Relaxed point defects in Ba2WO5 (Pnma)

Each is one defect in a periodic cell, named by the atoms that it adds and removes. Nearby atoms may have rearranged, and its site needn't be the most stable one. Unless it was free, the lattice is the bulk crystal's, which may come from another functional.

One W vacancy (Ba32O80W15, charge -6), loosely relaxed in r2SCAN:
127
Lattice="-7.4207 -11.4725 0 7.4207 -11.4725 0 -7.4207 0 11.5354" pbc="T T T"
O 0.023 -20.083 0.027
O -0.005 -14.391 0.004
O -7.397 -11.465 0.027
O -0.054 -11.5 0.021
O -0.054 -8.575 0.021
O -0.005 -5.684 0.004
W 1.337 -18.628 0.734
W -6.083 -12.92 0.734
W 1.338 -12.899 0.724
W 1.337 -7.178 0.725
Ba -2.37 -12.913 1.03
Ba -2.369 -7.162 1.029
Ba -2.377 -18.642 1.077
O -2.031 -15.803 1.118
Ba 5.044 -12.905 1.076
O -2.064 -10.037 1.111
O 5.356 -10.037 1.117
O -2.03 -4.271 1.118
O 2.418 -17.225 1.225
O -5.002 -14.323 1.226
O 2.437 -14.27 1.273
O -4.959 -11.568 1.276
O 2.401 -11.507 1.252
O 2.4 -8.569 1.252
O -4.96 -8.507 1.276
O 2.438 -5.806 1.273
O 0.243 -12.946 2.24
O 0.243 -7.129 2.241
O 0.271 -18.62 2.259
O -7.149 -12.927 2.259
Ba -7.257 -10.038 2.448
Ba 0.182 -10.038 2.445
Ba 0.189 -15.802 2.517
Ba 0.189 -4.273 2.517
Ba -3.573 -15.789 3.321
Ba 3.844 -10.038 3.331
Ba -3.574 -4.287 3.32
O -3.462 -13.059 3.43
O -3.462 -7.016 3.429
O -3.619 -18.695 3.516
O 3.802 -12.853 3.516
Ba -3.693 -10.038 3.465
O -1.407 -20.056 4.349
O -1.366 -17.325 4.342
O -1.216 -11.589 4.31
O -8.829 -11.493 4.348
O -1.216 -8.487 4.309
O -1.366 -2.751 4.34
O -1.324 -14.421 4.366
O -1.324 -5.655 4.365
O -5.969 -10.039 4.493
O 1.605 -10.037 4.722
O -5.808 -15.86 4.779
O 1.612 -15.687 4.779
W -2.326 -12.902 4.931
Ba 1.293 -12.918 4.852
W -2.326 -7.173 4.93
Ba 1.293 -7.158 4.853
W -2.424 -18.681 4.992
Ba -6.006 -12.717 5.015
Ba -6.007 -7.36 5.015
W -2.425 -1.395 4.991
O -3.551 -11.69 5.628
O -3.551 -8.386 5.627
O -3.706 -17.262 5.734
O -3.706 -2.814 5.733
O -3.792 -20.075 5.787
O -3.741 -14.445 5.766
O 3.628 -11.473 5.787
O -3.742 -5.631 5.765
W -5.057 -21.51 6.539
W -4.979 -15.786 6.56
Ba -7.793 -10.039 6.595
W -4.979 -4.29 6.56
O -1.668 -18.646 6.745
Ba -8.693 -15.763 6.655
Ba -1.273 -15.785 6.656
O -1.535 -13.04 6.699
O -9.089 -12.902 6.744
Ba -1.411 -10.037 6.715
O -1.535 -7.035 6.698
O -6.173 -20.149 7.104
O 1.246 -11.398 7.104
O -6.008 -17.242 7.168
O -6.153 -14.562 7.187
O -6.153 -5.514 7.187
O -6.008 -2.834 7.168
O -6.197 -11.821 7.382
O -6.196 -8.258 7.382
O -3.81 -15.876 8.016
O -3.81 -4.201 8.016
Ba -3.918 -12.541 8.119
O -11.432 -10.038 8.077
Ba -3.917 -7.536 8.118
Ba -3.865 -18.696 8.222
Ba -11.287 -12.852 8.221
O -3.385 -10.039 8.237
Ba -7.653 -18.649 9.045
Ba -7.633 -12.918 9.039
Ba -0.23 -12.899 9.046
Ba -7.635 -7.157 9.038
O -7.72 -15.823 9.282
O -7.722 -10.038 9.346
O -0.266 -10.037 9.319
O -7.72 -4.252 9.281
O -9.889 -17.159 10.31
O -9.891 -14.421 10.306
O -2.467 -14.387 10.309
O -9.919 -11.409 10.287
Ba -5.076 -10.039 10.287
O -9.919 -8.666 10.287
O -9.891 -5.654 10.306
O -5.415 -18.644 10.431
Ba -5.034 -15.729 10.445
O -12.835 -12.904 10.431
O -2.413 -11.453 10.387
O -2.414 -8.622 10.387
Ba -5.034 -4.345 10.446
O -5.414 -12.929 10.462
O -5.415 -7.147 10.462
Ba -12.508 -10.038 10.562
W -8.779 -15.79 10.823
W -8.822 -10.038 10.819
W -1.363 -10.037 10.838
W -8.779 -4.285 10.822
O -7.447 -17.237 11.531
O -7.447 -2.838 11.531

One W vacancy (Ba32O80W15, charge -5, atomic moments summing to 0.8 μB), loosely relaxed in r2SCAN:
127
Lattice="-7.4207 -11.4725 0 7.4207 -11.4725 0 -7.4207 0 11.5354" pbc="T T T"
O -0.014 -14.386 0.01
O -0.052 -11.492 0.012
O -0.052 -8.583 0.012
O -0.013 -5.688 0.01
W 1.316 -18.629 0.737
W -6.104 -12.919 0.737
W 1.32 -12.914 0.74
W 1.32 -7.162 0.739
Ba -2.418 -18.657 1.016
Ba -2.39 -12.91 1.033
Ba 5.003 -12.891 1.017
O 5.312 -10.038 1.041
Ba -2.39 -7.165 1.032
O -2.042 -15.808 1.105
O -2.077 -10.037 1.112
O -2.042 -4.267 1.105
O 2.401 -17.244 1.258
O -5.02 -14.305 1.258
O 2.416 -14.279 1.303
O -5.004 -11.552 1.281
O 2.38 -11.515 1.265
O 2.38 -8.561 1.265
O -5.005 -8.523 1.282
O 2.417 -5.797 1.301
O 0.219 -18.643 2.234
O -7.202 -12.904 2.235
O 0.213 -12.943 2.242
O 0.213 -7.131 2.241
Ba -7.29 -10.038 2.438
Ba 0.176 -15.816 2.525
Ba 0.171 -10.038 2.451
Ba 0.176 -4.26 2.525
Ba -3.562 -15.784 3.328
Ba 3.848 -10.038 3.324
Ba -3.563 -4.292 3.328
O -3.589 -18.686 3.511
O -3.471 -13.013 3.463
O 3.831 -12.863 3.511
Ba -3.697 -10.038 3.482
O -3.471 -7.061 3.463
O -1.199 -11.586 4.34
O -1.198 -8.488 4.34
O -1.394 -20.066 4.357
O -1.341 -17.327 4.361
O -1.325 -14.409 4.374
O -8.816 -11.483 4.356
O -1.324 -5.666 4.375
O -1.341 -2.749 4.36
O -5.969 -10.039 4.492
O 1.608 -10.037 4.708
O -5.795 -15.858 4.773
Ba 1.312 -12.92 4.831
Ba 1.312 -7.156 4.831
O -5.795 -4.218 4.773
W -2.402 -18.687 4.99
W -2.323 -12.898 4.955
Ba -5.979 -12.699 5.028
Ba -5.98 -7.378 5.029
W -2.323 -7.177 4.955
W -2.402 -1.389 4.99
O -3.688 -17.258 5.745
O -3.512 -11.664 5.705
O -3.512 -8.411 5.704
O -3.688 -2.818 5.746
O -3.785 -20.075 5.779
O -3.732 -14.431 5.771
O 3.634 -11.473 5.779
O -3.733 -5.644 5.771
W -5.037 -21.51 6.525
W -4.977 -15.8 6.552
Ba -7.733 -10.039 6.609
Ba -1.28 -10.037 6.639
W -4.978 -4.276 6.552
O -1.648 -18.664 6.748
Ba -8.682 -15.754 6.661
Ba -1.262 -15.794 6.661
O -1.517 -13.051 6.715
O -9.07 -12.883 6.748
O -1.518 -7.024 6.716
O -6.172 -20.151 7.074
O 1.248 -11.396 7.074
O -6.002 -17.242 7.166
O -6.138 -14.554 7.176
O -6.139 -5.522 7.177
O -6.002 -2.834 7.166
O -6.103 -11.798 7.443
O -6.103 -8.279 7.444
O -3.819 -15.847 8.023
O -3.819 -4.229 8.023
O -11.444 -10.038 8.079
Ba -3.851 -18.701 8.22
Ba -11.273 -12.848 8.221
Ba -3.901 -12.741 8.15
O -3.466 -10.038 8.212
Ba -3.901 -7.336 8.15
Ba -7.634 -18.636 9.031
Ba -7.625 -12.912 9.041
Ba -0.212 -12.912 9.031
Ba -7.626 -7.164 9.041
O -7.708 -15.813 9.284
O -7.743 -10.038 9.341
O -0.285 -10.038 9.251
O -7.708 -4.262 9.284
O -9.885 -17.153 10.292
O -9.891 -14.416 10.298
O -2.463 -14.394 10.292
O -9.93 -11.411 10.291
O -2.445 -11.429 10.261
Ba -5.176 -10.038 10.336
O -9.93 -8.663 10.291
O -2.444 -8.646 10.261
O -9.891 -5.659 10.298
O -5.411 -18.648 10.444
O -12.832 -12.899 10.444
Ba -5.041 -15.753 10.481
O -5.407 -12.947 10.482
O -5.407 -7.13 10.481
Ba -5.041 -4.322 10.481
Ba -12.517 -10.038 10.557
W -8.781 -15.782 10.816
W -8.842 -10.038 10.822
W -1.37 -10.038 10.781
W -8.78 -4.293 10.816
O -7.44 -20.087 11.513
O -7.447 -17.233 11.525
O -0.019 -11.461 11.513
O -7.446 -2.842 11.525

One interstitial O atom (Ba32O81W16, charge -2), loosely relaxed in r2SCAN:
129
Lattice="-7.4207 -11.4725 0 7.4207 -11.4725 0 -7.4207 0 11.5354" pbc="T T T"
O 0.045 -20.248 0.044
O 0.098 -11.388 0.01
O -0.029 -8.571 0.026
O -0.017 -5.763 0.027
O -0.037 -2.922 0.015
O -0.083 -0.073 0.059
O 0.055 -17.534 0.174
W 1.396 -18.655 0.834
W -6.157 -12.906 0.82
W 1.288 -12.87 0.759
W 1.285 -7.164 0.805
Ba -2.348 -18.538 0.917
O -1.952 -15.845 0.984
Ba 4.979 -12.883 0.98
O -2.044 -10.029 1.036
O 5.287 -10.036 1.03
Ba -2.429 -7.169 0.976
O -2.098 -4.314 1.045
Ba -2.402 -12.848 1.082
O 2.266 -14.332 1.329
O -4.937 -8.653 1.329
O 2.49 -17.296 1.393
O -5.136 -14.3 1.448
O -5.089 -11.552 1.43
O 2.407 -11.563 1.395
O 2.331 -8.563 1.394
O 2.37 -5.806 1.396
O 0.155 -12.897 2.247
O -7.339 -12.949 2.274
O 0.153 -7.174 2.291
O 0.355 -18.831 2.387
Ba 0.152 -15.782 2.411
Ba -7.289 -10.039 2.495
Ba 0.148 -10.014 2.513
Ba 0.125 -4.297 2.508
Ba -3.524 -15.758 3.247
Ba -3.562 -9.986 3.301
Ba 3.849 -10 3.301
Ba -3.557 -4.289 3.325
O -3.506 -18.635 3.504
O 3.835 -12.985 3.553
O -3.55 -12.893 3.558
O -3.531 -7.189 3.565
O -8.829 -11.507 4.33
O -1.301 -17.268 4.408
O -1.323 -14.262 4.414
O -1.296 -11.519 4.43
O -1.315 -5.782 4.42
O -1.312 -20.016 4.458
O -1.324 -8.532 4.467
O -1.317 -2.798 4.483
O -5.742 -15.751 4.723
O -5.755 -10.035 4.745
O -5.761 -4.283 4.726
Ba -6.09 -12.887 4.778
Ba 1.309 -12.9 4.796
O 1.624 -9.968 4.751
Ba 1.328 -7.173 4.824
Ba -6.106 -7.149 4.829
W -2.39 -18.633 5.003
W -2.382 -12.877 5.017
W -2.379 -7.128 5.034
W -2.401 -1.419 5.014
O -3.687 -17.182 5.743
O 3.639 -11.445 5.716
O -3.693 -20.043 5.776
O -3.691 -14.33 5.783
O -3.664 -11.463 5.792
O -3.704 -8.618 5.815
O -3.702 -5.746 5.795
O -3.693 -2.874 5.865
W -4.984 -15.757 6.521
W -4.997 -9.993 6.543
W -5.026 -21.549 6.553
W -5.05 -4.269 6.553
Ba -1.281 -15.769 6.712
O -9.067 -12.702 6.739
Ba -8.731 -10.008 6.716
O -1.645 -18.606 6.808
Ba -8.6 -15.77 6.821
O -1.629 -12.915 6.806
Ba -1.272 -10.004 6.766
O -1.633 -7.171 6.823
O -6.074 -11.405 7.05
O -6.07 -20.132 7.134
O -6.066 -17.139 7.08
O -6.076 -14.388 7.097
O 1.265 -11.4 7.092
O -6.1 -8.651 7.127
O -6.162 -5.658 7.059
O -6.148 -2.909 7.094
O -3.864 -15.78 8.016
O -11.293 -10.054 8.013
O -3.908 -10.056 8.06
O -4.031 -4.38 8.086
Ba -3.879 -18.653 8.249
Ba -3.832 -12.887 8.256
Ba -3.844 -7.113 8.284
Ba -11.159 -13.033 8.43
O -9.071 -14.492 8.917
Ba -7.392 -12.704 8.996
Ba -0.15 -12.896 9.076
Ba -7.562 -7.138 9.068
Ba -7.547 -18.599 9.162
O -0.176 -10.122 9.299
O -7.574 -9.954 9.292
O -7.647 -4.325 9.286
O -7.381 -16.052 9.545
O -9.796 -17.06 10.139
O -2.414 -14.394 10.206
O -9.727 -11.415 10.221
O -2.403 -11.404 10.216
O -9.813 -8.658 10.19
O -2.337 -8.633 10.194
O -9.828 -5.684 10.223
O -5.272 -18.744 10.556
Ba -5.007 -15.787 10.577
W -8.906 -15.486 10.568
O -12.867 -12.878 10.574
O -5.283 -12.92 10.552
Ba -12.42 -10.057 10.597
Ba -4.915 -10.006 10.636
O -5.344 -7.202 10.555
Ba -5.111 -4.329 10.631
O -10.443 -14.38 10.77
W -8.71 -9.997 10.781
W -1.286 -10.029 10.804
W -8.76 -4.288 10.788
O -7.583 -14.175 11.428

One interstitial O atom (Ba32O81W16, charge -1, atomic moments summing to 0.9 μB), loosely relaxed in r2SCAN:
129
Lattice="-7.4207 -11.4725 0 7.4207 -11.4725 0 -7.4207 0 11.5354" pbc="T T T"
O -0.012 -20.116 0.004
O 0.067 -11.441 0.023
O -0.026 -8.6 0.025
O -0.021 -5.76 0.021
O -0.021 -2.899 0.002
O -0.029 -0.016 0.036
O 0.034 -17.263 0.093
W 1.313 -18.607 0.789
W -6.119 -12.895 0.797
W 1.33 -12.868 0.78
W 1.283 -7.166 0.803
Ba -2.368 -18.586 0.949
O -1.989 -15.89 1.041
Ba 5.01 -12.888 0.986
O -2.057 -10.034 1.044
O 5.323 -10.041 1.034
Ba -2.451 -7.156 0.976
O -2.087 -4.306 1.041
Ba -2.346 -12.844 1.096
O -5.03 -8.556 1.348
O 2.421 -17.277 1.396
O -5.089 -14.284 1.405
O 2.337 -14.299 1.355
O -5.057 -11.528 1.395
O 2.422 -11.537 1.394
O 2.343 -8.554 1.389
O 2.355 -5.799 1.392
O 0.203 -18.726 2.295
O -7.297 -12.924 2.253
O 0.183 -12.908 2.257
O 0.139 -7.178 2.277
Ba 0.155 -15.757 2.454
Ba -7.279 -10.015 2.48
Ba 0.15 -10.013 2.513
Ba 0.133 -4.288 2.5
Ba -3.523 -15.769 3.256
Ba -3.564 -9.993 3.308
Ba 3.866 -10.015 3.314
Ba -3.549 -4.285 3.325
O -3.509 -18.642 3.519
O -3.55 -12.888 3.545
O 3.854 -12.958 3.563
O -3.528 -7.173 3.552
O -1.295 -17.267 4.438
O -1.329 -14.264 4.418
O -8.792 -11.514 4.372
O -1.312 -11.521 4.42
O -1.311 -5.776 4.443
O -1.307 -20.012 4.46
O -1.326 -8.531 4.457
O -1.309 -2.802 4.475
O -5.739 -15.745 4.711
O -5.767 -10.03 4.738
O -5.757 -4.274 4.737
Ba -6.106 -12.884 4.785
Ba 1.308 -12.898 4.819
O 1.638 -10.007 4.757
Ba 1.331 -7.172 4.803
Ba -6.117 -7.15 4.794
W -2.388 -18.631 5.013
W -2.396 -12.884 5.013
W -2.382 -7.133 5.029
W -2.389 -1.425 5.023
O -3.697 -20.06 5.784
O -3.692 -17.188 5.75
O -3.699 -14.321 5.781
O -3.681 -11.454 5.781
O 3.677 -11.459 5.761
O -3.714 -8.609 5.797
O -3.709 -5.739 5.792
O -3.68 -2.874 5.862
W -5.012 -15.758 6.516
W -5.011 -9.997 6.537
W -5.018 -21.533 6.558
W -5.046 -4.29 6.555
Ba -1.299 -15.764 6.73
Ba -8.724 -10.016 6.726
Ba -1.288 -10.021 6.748
O -1.655 -18.62 6.819
Ba -8.664 -15.764 6.837
O -1.63 -12.898 6.801
O -9.049 -12.777 6.775
O -1.648 -7.175 6.82
O -6.086 -17.147 7.05
O -6.078 -20.132 7.127
O -6.098 -14.389 7.092
O -6.084 -11.402 7.069
O 1.296 -11.405 7.118
O -6.107 -8.647 7.115
O -6.159 -5.668 7.061
O -6.12 -2.913 7.116
O -3.889 -15.776 8.009
O -11.3 -10.046 8.034
O -3.909 -10.046 8.045
O -4.001 -4.379 8.083
Ba -3.882 -18.627 8.245
Ba -3.836 -12.892 8.242
Ba -11.209 -12.969 8.34
Ba -3.855 -7.14 8.274
Ba -7.416 -12.738 9.025
Ba -7.551 -18.637 9.09
O -9.153 -14.566 9.139
Ba -0.152 -12.895 9.073
Ba -7.578 -7.151 9.068
O -0.18 -10.087 9.297
O -7.586 -9.991 9.303
O -7.634 -4.33 9.287
O -7.34 -16.042 9.4
O -9.717 -17.163 10.153
O -2.404 -14.391 10.2
O -9.744 -11.437 10.231
O -2.397 -11.414 10.214
O -9.828 -8.669 10.202
O -2.392 -8.666 10.19
O -9.83 -5.677 10.218
O -5.326 -18.69 10.541
O -12.822 -12.887 10.544
O -5.36 -7.194 10.548
Ba -5.001 -15.778 10.587
O -5.291 -12.91 10.554
Ba -12.437 -10.031 10.599
Ba -4.95 -10.006 10.618
Ba -5.115 -4.341 10.609
W -8.729 -15.694 10.679
O -10.292 -14.519 10.807
W -8.727 -10.009 10.787
W -1.309 -10.03 10.786
W -8.755 -4.288 10.782
O -7.49 -14.295 11.479

One interstitial Ba atom (Ba33O80W16, charge +2), relaxed in r2SCAN:
129
Lattice="-7.4207 -11.4725 0 7.4207 -11.4725 0 -7.4207 0 11.5354" pbc="T T T"
O -0.086 -17.189 0.101
Ba -3.324 -12.902 0.134
O 0.172 -11.537 0.14
O -0.089 -8.625 0.101
O 0.169 -14.276 0.15
W 1.631 -12.903 0.644
W 1.342 -18.693 0.749
W -6.398 -12.907 0.777
W 1.341 -7.123 0.751
Ba -2.402 -18.648 1.01
O -2.045 -15.413 1.026
Ba 5.011 -12.909 0.952
O -2.045 -10.407 1.023
O 5.385 -9.955 1.018
Ba -2.403 -7.165 1.011
O -2.037 -4.384 1.018
O 2.737 -14.309 1.069
O 2.75 -11.503 1.053
O 2.381 -17.284 1.313
O -5.258 -14.285 1.299
O -5.259 -11.528 1.299
O -4.964 -8.566 1.267
O 2.378 -8.533 1.314
O 2.456 -5.778 1.269
Ba -1.227 -12.915 2.152
O 0.242 -18.693 2.268
O -7.405 -12.907 2.302
O 0.239 -7.121 2.268
Ba 0.255 -15.953 2.497
O 1.076 -12.882 2.482
Ba -7.285 -10.005 2.509
Ba 0.251 -9.87 2.497
Ba 0.136 -4.337 2.51
Ba -3.579 -15.756 3.259
Ba -3.578 -10.061 3.258
Ba 3.85 -10.095 3.278
Ba -3.569 -4.249 3.281
O -3.566 -18.663 3.508
O -3.525 -12.908 3.473
O 3.922 -12.907 3.539
O -3.566 -7.152 3.508
O -1.338 -20.037 4.411
O -1.352 -17.28 4.353
O -1.337 -14.257 4.383
O -1.338 -11.56 4.382
O -8.725 -11.518 4.447
O -1.352 -8.537 4.353
O -1.338 -5.779 4.412
O -1.306 -2.824 4.447
O -5.761 -15.751 4.751
Ba -6.153 -12.907 4.816
O -5.76 -10.064 4.751
O 1.64 -10.004 4.79
Ba -6.114 -7.189 4.839
Ba 1.305 -7.153 4.838
O -5.78 -4.336 4.79
W -2.409 -18.661 4.97
Ba 1.342 -12.907 5.001
W -2.409 -7.155 4.971
W -2.362 -1.434 5.001
W -2.495 -12.908 5.085
O -3.735 -17.204 5.74
O -3.734 -8.612 5.74
O -3.705 -20.057 5.77
O -3.687 -14.312 5.753
O -11.124 -11.462 5.791
O -3.688 -11.505 5.753
O -3.705 -5.76 5.771
O -3.703 -2.881 5.793
W -5.026 -15.809 6.543
W -5.025 -10.007 6.542
W -4.994 -21.468 6.564
W -4.994 -4.346 6.565
Ba -1.25 -15.798 6.671
Ba -1.249 -10.019 6.671
O -1.634 -18.614 6.755
Ba -8.72 -15.758 6.779
O -9.035 -12.908 6.791
O -1.577 -12.908 6.771
Ba -8.72 -10.058 6.778
O -1.634 -7.204 6.755
O -6.106 -17.147 7.15
O -6.058 -14.4 7.112
O -6.058 -11.415 7.114
O -6.065 -20.098 7.164
O 1.365 -11.357 7.212
O -6.103 -8.668 7.15
O -6.066 -5.716 7.163
O -6.056 -2.986 7.213
O -3.824 -15.772 7.959
O -11.252 -9.973 8.023
O -3.822 -10.045 7.958
O -3.832 -4.369 8.024
Ba -11.278 -12.907 8.133
Ba -3.838 -18.635 8.237
Ba -3.826 -12.908 8.23
Ba -3.837 -7.178 8.237
Ba -0.192 -12.908 9.024
Ba -7.611 -18.616 9.053
Ba -7.518 -12.907 9.061
Ba -7.611 -7.195 9.053
O -0.226 -10.005 9.292
O -7.646 -4.337 9.292
O -7.484 -15.775 9.389
O -7.488 -10.033 9.385
O -9.653 -14.416 9.97
O -9.652 -11.396 9.966
O -2.458 -14.454 10.174
O -2.459 -11.361 10.174
O -2.421 -8.594 10.198
O -9.842 -5.748 10.199
O -9.823 -17.084 10.303
O -9.826 -8.728 10.304
O -5.249 -12.912 10.359
O -5.408 -18.602 10.475
Ba -4.994 -15.826 10.494
O -12.863 -12.908 10.453
Ba -12.578 -9.993 10.454
Ba -4.995 -9.985 10.487
O -5.409 -7.212 10.476
Ba -5.156 -4.35 10.456
W -1.396 -10.004 10.746
W -8.816 -4.339 10.747
W -8.685 -15.755 10.814
W -8.687 -10.056 10.812
O -7.392 -20.07 11.518
O -0.131 -11.515 11.496
O -7.393 -5.743 11.519
O -7.551 -2.827 11.497

One interstitial W atom (Ba32O80W17, charge +6), loosely relaxed in r2SCAN:
129
Lattice="-7.4207 -11.4725 0 7.4207 -11.4725 0 -7.4207 0 11.5354" pbc="T T T"
O -0.047 -14.3 0.062
O -7.23 -11.531 0.133
O -0.048 -11.514 0.061
O 0.19 -2.812 0.132
W 1.427 -12.907 0.691
W 1.384 -18.712 0.755
O -4.682 -14.108 0.821
O -4.681 -11.706 0.822
W 1.384 -7.102 0.755
W -6.322 -12.908 0.877
Ba 4.884 -12.907 0.983
Ba -2.434 -18.619 1.141
O 2.498 -14.309 1.141
O 2.498 -11.505 1.141
O 5.452 -10.077 1.059
Ba -2.434 -7.193 1.14
O -1.969 -4.264 1.06
O -2.02 -15.676 1.197
O -2.02 -10.137 1.196
O 2.413 -17.297 1.253
O -5.016 -8.622 1.284
O 2.413 -8.517 1.252
O 2.403 -5.719 1.284
Ba -1.793 -12.907 1.774
O 0.211 -18.603 2.194
O 0.211 -7.212 2.193
O 0.562 -12.906 2.375
O -6.852 -12.91 2.537
Ba 0.232 -15.853 2.577
Ba 0.232 -9.961 2.576
Ba -7.299 -9.893 2.602
Ba 0.121 -4.45 2.603
Ba 3.784 -10.026 3.259
Ba -3.637 -4.316 3.26
Ba -3.655 -15.753 3.351
O 3.746 -12.907 3.428
Ba -3.654 -10.061 3.352
O -3.695 -18.62 3.546
O -3.693 -7.194 3.546
O -3.765 -12.907 3.595
O -8.815 -11.526 4.13
O -1.395 -2.817 4.13
O -1.423 -19.988 4.292
O -1.432 -17.246 4.315
O -1.471 -14.246 4.262
O -1.471 -11.569 4.262
O -1.431 -8.569 4.316
O -1.422 -5.827 4.293
O 1.581 -9.985 4.838
O -5.84 -4.355 4.839
W -2.407 -1.435 4.773
O -5.872 -15.756 4.932
Ba 1.253 -12.908 4.897
O -5.871 -10.057 4.931
Ba -6.173 -7.181 4.948
Ba 1.247 -7.159 4.95
W -2.47 -18.621 4.957
W -2.537 -12.907 5.031
W -2.469 -7.194 4.957
Ba -6.192 -12.908 5.113
O 3.74 -11.449 5.645
O -3.681 -2.893 5.645
O -3.721 -20.056 5.779
O -3.748 -17.214 5.794
O -3.713 -14.335 5.836
O -3.712 -11.479 5.837
O -3.746 -8.6 5.794
O -3.721 -5.758 5.78
O -8.903 -12.908 6.503
W -4.964 -21.481 6.558
Ba -8.69 -15.756 6.594
Ba -1.248 -15.772 6.64
Ba -8.691 -10.06 6.594
Ba -1.247 -10.043 6.64
W -4.963 -4.332 6.559
O -1.59 -18.629 6.692
W -4.983 -15.795 6.661
O -1.565 -12.907 6.707
W -4.982 -10.019 6.661
O -1.59 -7.186 6.693
O 1.413 -11.398 7.18
O -6.007 -2.943 7.18
O -5.996 -20.142 7.292
O -6.037 -17.15 7.328
O -6.036 -8.663 7.326
O -5.996 -5.671 7.291
O -5.989 -14.424 7.361
O -5.988 -11.389 7.36
Ba -11.162 -12.908 7.794
O -3.724 -15.809 8.034
O -11.148 -10.101 7.963
O -3.724 -10.006 8.035
O -3.727 -4.24 7.963
Ba -3.792 -18.643 8.23
Ba -3.792 -7.17 8.23
Ba -3.785 -12.908 8.305
Ba -0.221 -12.908 8.942
Ba -7.633 -18.592 8.997
Ba -7.633 -7.221 8.996
Ba -7.619 -12.907 9.067
O -8.026 -15.555 9.283
O -8.026 -10.258 9.282
O -0.261 -10.062 9.338
O -7.683 -4.281 9.338
O -12.643 -12.907 9.981
O -2.356 -14.412 10.296
O -2.356 -11.402 10.296
Ba -12.563 -9.844 10.277
O -2.52 -8.59 10.262
O -9.942 -5.751 10.262
Ba -5.143 -4.497 10.277
O -9.949 -17.051 10.436
Ba -5.053 -15.788 10.438
O -5.401 -12.907 10.411
Ba -5.053 -10.027 10.438
O -9.949 -8.763 10.435
O -5.457 -18.614 10.467
O -10.117 -11.568 10.55
O -5.458 -7.201 10.466
O -10.116 -14.245 10.55
W -1.423 -9.902 10.78
W -8.844 -4.439 10.781
W -8.682 -15.859 10.985
W -8.682 -9.955 10.984
W -11.234 -12.907 11.074
O -7.462 -20.05 11.516
O -7.445 -17.123 11.487
O -7.444 -8.691 11.486
O -7.464 -5.765 11.516

One interstitial W atom (Ba32O80W17, charge +5, atomic moments summing to 0.9 μB), loosely relaxed in r2SCAN:
129
Lattice="-7.4207 -11.4725 0 7.4207 -11.4725 0 -7.4207 0 11.5354" pbc="T T T"
O -0.027 -14.313 0.083
O -7.304 -11.53 0.103
O -0.027 -11.501 0.082
O 0.117 -2.813 0.103
W 1.444 -12.907 0.698
W 1.384 -18.718 0.762
O -4.7 -14.139 0.762
W -6.265 -12.908 0.763
O -4.7 -11.676 0.762
W 1.383 -7.096 0.762
Ba 4.934 -12.907 0.997
Ba -2.425 -18.634 1.13
O 2.526 -14.304 1.141
O 2.526 -11.51 1.14
O 5.439 -10.062 1.067
Ba -2.425 -7.18 1.13
O -1.982 -4.279 1.067
O -2.006 -15.711 1.196
O -2.007 -10.103 1.196
O 2.409 -17.299 1.267
O -5.007 -8.621 1.294
O 2.409 -8.516 1.267
O 2.414 -5.721 1.294
Ba -1.807 -12.907 1.792
O 0.214 -18.62 2.205
O 0.214 -7.194 2.205
O 0.586 -12.906 2.378
O -6.758 -12.908 2.456
Ba 0.238 -15.855 2.564
Ba -7.288 -9.952 2.572
Ba 0.237 -9.958 2.564
Ba 0.133 -4.39 2.572
Ba -3.651 -15.748 3.33
Ba -3.651 -10.066 3.33
Ba 3.798 -10.033 3.264
Ba -3.623 -4.309 3.265
O 3.765 -12.907 3.444
O -3.68 -18.624 3.544
O -3.68 -7.19 3.544
O -3.765 -12.907 3.611
O -8.803 -11.534 4.186
O -1.383 -2.809 4.186
O -1.415 -19.995 4.308
O -1.418 -17.25 4.328
O -1.469 -14.245 4.272
O -1.469 -11.569 4.272
O -1.418 -8.565 4.328
O -1.414 -5.82 4.308
O 1.586 -9.979 4.821
O -5.835 -4.362 4.822
W -2.42 -1.435 4.823
O -5.862 -15.76 4.907
Ba 1.252 -12.907 4.893
O -5.862 -10.053 4.907
Ba -6.178 -7.192 4.925
Ba 1.243 -7.149 4.925
W -2.463 -18.623 4.959
W -2.536 -12.907 5.042
W -2.463 -7.191 4.96
Ba -6.199 -12.907 5.063
O 3.718 -11.451 5.661
O -3.703 -2.89 5.661
O -3.723 -20.058 5.78
O -3.745 -17.213 5.791
O -3.715 -14.339 5.838
O -3.715 -11.475 5.839
O -3.745 -8.601 5.791
O -3.723 -5.756 5.78
W -4.98 -21.47 6.552
Ba -8.703 -15.751 6.622
W -4.994 -15.793 6.647
Ba -1.261 -15.772 6.647
O -8.968 -12.908 6.572
Ba -8.703 -10.064 6.622
W -4.995 -10.02 6.647
Ba -1.261 -10.043 6.647
W -4.98 -4.344 6.552
O -1.603 -18.633 6.707
O -1.584 -12.906 6.72
O -1.602 -7.181 6.707
O 1.377 -11.382 7.161
O -6.043 -2.959 7.161
O -6.015 -20.128 7.268
O -6.052 -17.151 7.301
O -6.009 -14.421 7.327
O -6.01 -11.392 7.326
O -6.052 -8.662 7.301
O -6.015 -5.686 7.268
Ba -11.283 -12.907 7.843
O -3.75 -15.809 8.035
O -11.177 -10.097 7.967
O -3.751 -10.005 8.036
O -3.757 -4.244 7.967
Ba -3.807 -18.642 8.24
Ba -3.808 -7.172 8.239
Ba -3.809 -12.907 8.301
Ba -7.625 -18.605 9.01
Ba -0.238 -12.907 8.965
Ba -7.626 -7.209 9.009
Ba -7.642 -12.907 9.081
O -7.944 -15.59 9.298
O -7.943 -10.224 9.298
O -0.272 -10.057 9.325
O -7.692 -4.286 9.324
O -12.782 -12.907 10.137
O -2.384 -14.414 10.292
O -2.385 -11.399 10.292
Ba -12.573 -9.875 10.305
O -2.5 -8.599 10.265
O -9.921 -5.742 10.264
Ba -5.152 -4.468 10.305
O -9.922 -17.066 10.41
O -5.412 -12.907 10.407
O -9.922 -8.748 10.41
O -5.445 -18.615 10.475
Ba -5.053 -15.789 10.452
O -10.039 -14.285 10.518
O -10.039 -11.528 10.517
Ba -5.053 -10.025 10.452
O -5.445 -7.2 10.475
W -1.416 -9.929 10.784
W -8.836 -4.412 10.784
W -8.67 -15.868 10.981
W -11.13 -12.907 11.009
W -8.67 -9.945 10.981
O -7.449 -20.058 11.519
O -7.438 -17.143 11.504
O -7.438 -8.67 11.504
O -7.449 -5.757 11.519
